Relaxed structures: Pt2Zn3Ge2

In Pt2Zn3Ge2, one Zn atom in 18 (9-fold site) was replaced by Al or In. All runs used one cell of 42 atoms, in which the atoms and the lattice relaxed.

Pt2Zn3Ge2 (P63/mmc), relaxed in r2SCAN:
{"group": "P6_3/mmc", "cell": {"a": 4.209, "c": 15.089}, "sites": [["Ge", "4f", "1/3", "2/3", 0.0692], ["Pt", "2a", 0, 0, 0], ["Pt", "2c", "1/3", "2/3", 0.25], ["Zn", "2d", "1/3", "2/3", 0.75], ["Zn", "4e", 0, 0, 0.1667]]}

Pt2Zn3Ge2 (P63/mmc), relaxed in PBEsol:
{"group": "P6_3/mmc", "cell": {"a": 4.198, "c": 15.017}, "sites": [["Ge", "4f", "1/3", "2/3", 0.0687], ["Pt", "2a", 0, 0, 0], ["Pt", "2c", "1/3", "2/3", 0.25], ["Zn", "2d", "1/3", "2/3", 0.75], ["Zn", "4e", 0, 0, 0.1669]]}

Pt2Zn3Ge2 (P63/mmc), relaxed in r2SCAN+SOC:
{"group": "P6_3/mmc", "cell": {"a": 4.207, "c": 15.065}, "sites": [["Ge", "4f", "1/3", "2/3", 0.0693], ["Pt", "2a", 0, 0, 0], ["Pt", "2c", "1/3", "2/3", 0.25], ["Zn", "2d", "1/3", "2/3", 0.75], ["Zn", "4e", 0, 0, 0.1667]]}

Pt2Zn3Ge2 (P63/mmc), relaxed in HSE06:
{"group": "P6_3/mmc", "cell": {"a": 4.218, "c": 15.155}, "sites": [["Ge", "4f", "1/3", "2/3", 0.0682], ["Pt", "2a", 0, 0, 0], ["Pt", "2c", "1/3", "2/3", 0.25], ["Zn", "2d", "1/3", "2/3", 0.75], ["Zn", "4e", 0, 0, 0.1661]]}

Pt2Zn3Ge2 (P63/mmc), relaxed in HSEsol:
{"group": "P6_3/mmc", "cell": {"a": 4.177, "c": 15.0}, "sites": [["Ge", "4f", "1/3", "2/3", 0.5688], ["Pt", "2a", 0, 0, 0], ["Pt", "2d", "1/3", "2/3", 0.75], ["Zn", "2c", "1/3", "2/3", 0.25], ["Zn", "4e", 0, 0, 0.1664]]}

Al substituting for Zn (9-fold site) in Pt2Zn3Ge2 (P63/mmc), 1 in 18, relaxed in r2SCAN:
{"group": "P-62m", "cell": {"a": 7.289, "c": 15.112}, "sites": [["Al", "1a", 0, 0, 0], ["Ge", "2e", 0, 0, 0.3205], ["Ge", "4h", "1/3", "2/3", 0.3199], ["Ge", "6i", 0, 0.6679, 0.1822], ["Pt", "1b", 0, 0, 0.5], ["Pt", "2d", "1/3", "2/3", 0.5], ["Pt", "3f", 0, 0.6744, 0], ["Pt", "6i", 0, 0.3328, 0.2503], ["Zn", "2c", "1/3", "2/3", 0], ["Zn", "3g", 0, 0.6667, 0.5], ["Zn", "6i", 0, 0.3338, 0.4168], ["Zn", "6i", 0, 0.3408, 0.0838]]}

Al substituting for Zn (9-fold site) in Pt2Zn3Ge2 (P63/mmc), 1 in 18, relaxed in PBEsol:
{"group": "P-62m", "cell": {"a": 7.27, "c": 15.038}, "sites": [["Al", "1a", 0, 0, 0], ["Ge", "2e", 0, 0, 0.3201], ["Ge", "4h", "1/3", "2/3", 0.3194], ["Ge", "6i", 0, 0.6679, 0.1826], ["Pt", "1b", 0, 0, 0.5], ["Pt", "2d", "1/3", "2/3", 0.5], ["Pt", "3f", 0, 0.6737, 0], ["Pt", "6i", 0, 0.3329, 0.2503], ["Zn", "2c", "1/3", "2/3", 0], ["Zn", "3g", 0, 0.6667, 0.5], ["Zn", "6i", 0, 0.3337, 0.417], ["Zn", "6i", 0, 0.3408, 0.0836]]}

Al substituting for Zn (9-fold site) in Pt2Zn3Ge2 (P63/mmc), 1 in 18, relaxed in r2SCAN+SOC:
{"group": "P-62m", "cell": {"a": 7.283, "c": 15.092}, "sites": [["Al", "1a", 0, 0, 0], ["Ge", "2e", 0, 0, 0.3206], ["Ge", "4h", "1/3", "2/3", 0.3199], ["Ge", "6i", 0, 0.6679, 0.1822], ["Pt", "1b", 0, 0, 0.5], ["Pt", "2d", "1/3", "2/3", 0.5], ["Pt", "3f", 0, 0.6742, 0], ["Pt", "6i", 0, 0.3329, 0.2504], ["Zn", "2c", "1/3", "2/3", 0], ["Zn", "3g", 0, 0.6667, 0.5], ["Zn", "6i", 0, 0.3338, 0.4168], ["Zn", "6i", 0, 0.3408, 0.0838]]}

Al substituting for Zn (9-fold site) in Pt2Zn3Ge2 (P63/mmc), 1 in 18, relaxed in HSE06:
{"group": "P-62m", "cell": {"a": 7.3, "c": 15.176}, "sites": [["Al", "1a", 0, 0, 0], ["Ge", "2e", 0, 0, 0.3199], ["Ge", "4h", "1/3", "2/3", 0.3192], ["Ge", "6i", 0, 0.6682, 0.1831], ["Pt", "1b", 0, 0, 0.5], ["Pt", "2d", "1/3", "2/3", 0.5], ["Pt", "3f", 0, 0.6751, 0], ["Pt", "6i", 0, 0.3329, 0.2504], ["Zn", "2c", "1/3", "2/3", 0], ["Zn", "3g", 0, 0.6667, 0.5], ["Zn", "6i", 0, 0.3338, 0.4162], ["Zn", "6i", 0, 0.3405, 0.0844]]}

Al substituting for Zn (9-fold site) in Pt2Zn3Ge2 (P63/mmc), 1 in 18, relaxed in HSEsol:
{"group": "P-62m", "cell": {"a": 7.231, "c": 15.021}, "sites": [["Al", "1a", 0, 0, 0], ["Ge", "2e", 0, 0, 0.3202], ["Ge", "4h", "1/3", "2/3", 0.3196], ["Ge", "6i", 0, 0.668, 0.1827], ["Pt", "1b", 0, 0, 0.5], ["Pt", "2d", "1/3", "2/3", 0.5], ["Pt", "3f", 0, 0.6744, 0], ["Pt", "6i", 0, 0.3329, 0.2504], ["Zn", "2c", "1/3", "2/3", 0], ["Zn", "3g", 0, 0.6667, 0.5], ["Zn", "6i", 0, 0.3337, 0.4165], ["Zn", "6i", 0, 0.3406, 0.0842]]}

In substituting for Zn (9-fold site) in Pt2Zn3Ge2 (P63/mmc), 1 in 18, relaxed in r2SCAN:
{"group": "P3", "cell": {"a": 7.329, "c": 15.132}, "sites": [["Ge", "1a", 0, 0, 0.5701], ["Ge", "1a", 0, 0, 0.9285], ["Ge", "1b", "1/3", "2/3", 0.571], ["Ge", "1b", "1/3", "2/3", 0.9293], ["Ge", "1c", "2/3", "1/3", 0.5701], ["Ge", "1c", "2/3", "1/3", 0.9264], ["Ge", "3d", 0.3336, 0.3323, 0.062], ["Ge", "3d", 0.3341, 0.3334, 0.4343], ["In", "1c", "2/3", "1/3", 0.2087], ["Pt", "1a", 0, 0, 0.7504], ["Pt", "1b", "1/3", "2/3", 0.7515], ["Pt", "1c", "2/3", "1/3", 0.7503], ["Pt", "3d", 0.0006, 0.3339, 0.5016], ["Pt", "3d", 0.0044, 0.6702, 0.2593], ["Pt", "3d", 0.3358, 0.0027, 0.9989], ["Zn", "1a", 0, 0, 0.2456], ["Zn", "1b", "1/3", "2/3", 0.2685], ["Zn", "3d", 0.0004, 0.3335, 0.6676], ["Zn", "3d", 0.0012, 0.333, 0.8325], ["Zn", "3d", 0.0411, 0.3511, 0.1653], ["Zn", "3d", 0.3334, 0.3334, 0.7486], ["Zn", "3d", 0.3371, 0.0111, 0.3349]]}

In substituting for Zn (9-fold site) in Pt2Zn3Ge2 (P63/mmc), 1 in 18, relaxed in PBEsol:
{"group": "P3", "cell": {"a": 7.298, "c": 15.065}, "sites": [["Ge", "1a", 0, 0, 0.5687], ["Ge", "1a", 0, 0, 0.9274], ["Ge", "1b", "1/3", "2/3", 0.5715], ["Ge", "1b", "1/3", "2/3", 0.9299], ["Ge", "1c", "2/3", "1/3", 0.5694], ["Ge", "1c", "2/3", "1/3", 0.9265], ["Ge", "3d", 0.3321, 0.3287, 0.0615], ["Ge", "3d", 0.3341, 0.3332, 0.4355], ["In", "1c", "2/3", "1/3", 0.2092], ["Pt", "1a", 0, 0, 0.7486], ["Pt", "1b", "1/3", "2/3", 0.752], ["Pt", "1c", "2/3", "1/3", 0.7495], ["Pt", "3d", 0.0015, 0.3351, 0.5008], ["Pt", "3d", 0.0132, 0.6717, 0.2587], ["Pt", "3d", 0.3353, 0.0021, 0.9987], ["Zn", "1a", 0, 0, 0.2313], ["Zn", "1b", "1/3", "2/3", 0.3035], ["Zn", "3d", 0.0001, 0.6666, 0.7484], ["Zn", "3d", 0.0002, 0.3336, 0.6672], ["Zn", "3d", 0.0003, 0.3323, 0.832], ["Zn", "3d", 0.0631, 0.3875, 0.1641], ["Zn", "3d", 0.331, 0.0208, 0.3328]]}

In substituting for Zn (9-fold site) in Pt2Zn3Ge2 (P63/mmc), 1 in 18, relaxed in r2SCAN+SOC:
{"group": "P3", "cell": {"a": 7.325, "c": 15.106}, "sites": [["Ge", "1a", 0, 0, 0.57], ["Ge", "1a", 0, 0, 0.9285], ["Ge", "1b", "1/3", "2/3", 0.5708], ["Ge", "1b", "1/3", "2/3", 0.9294], ["Ge", "1c", "2/3", "1/3", 0.5701], ["Ge", "1c", "2/3", "1/3", 0.9264], ["Ge", "3d", 0.3336, 0.3322, 0.0623], ["Ge", "3d", 0.3341, 0.3335, 0.434], ["In", "1c", "2/3", "1/3", 0.2105], ["Pt", "1a", 0, 0, 0.7505], ["Pt", "1b", "1/3", "2/3", 0.7517], ["Pt", "1c", "2/3", "1/3", 0.7502], ["Pt", "3d", 0.0005, 0.3339, 0.5016], ["Pt", "3d", 0.005, 0.6707, 0.2589], ["Pt", "3d", 0.3357, 0.0027, 0.9989], ["Zn", "1a", 0, 0, 0.2458], ["Zn", "1b", "1/3", "2/3", 0.2687], ["Zn", "3d", 0.0004, 0.3335, 0.6676], ["Zn", "3d", 0.0011, 0.333, 0.8325], ["Zn", "3d", 0.0402, 0.351, 0.1653], ["Zn", "3d", 0.3334, 0.3334, 0.7486], ["Zn", "3d", 0.3365, 0.0107, 0.3349]]}
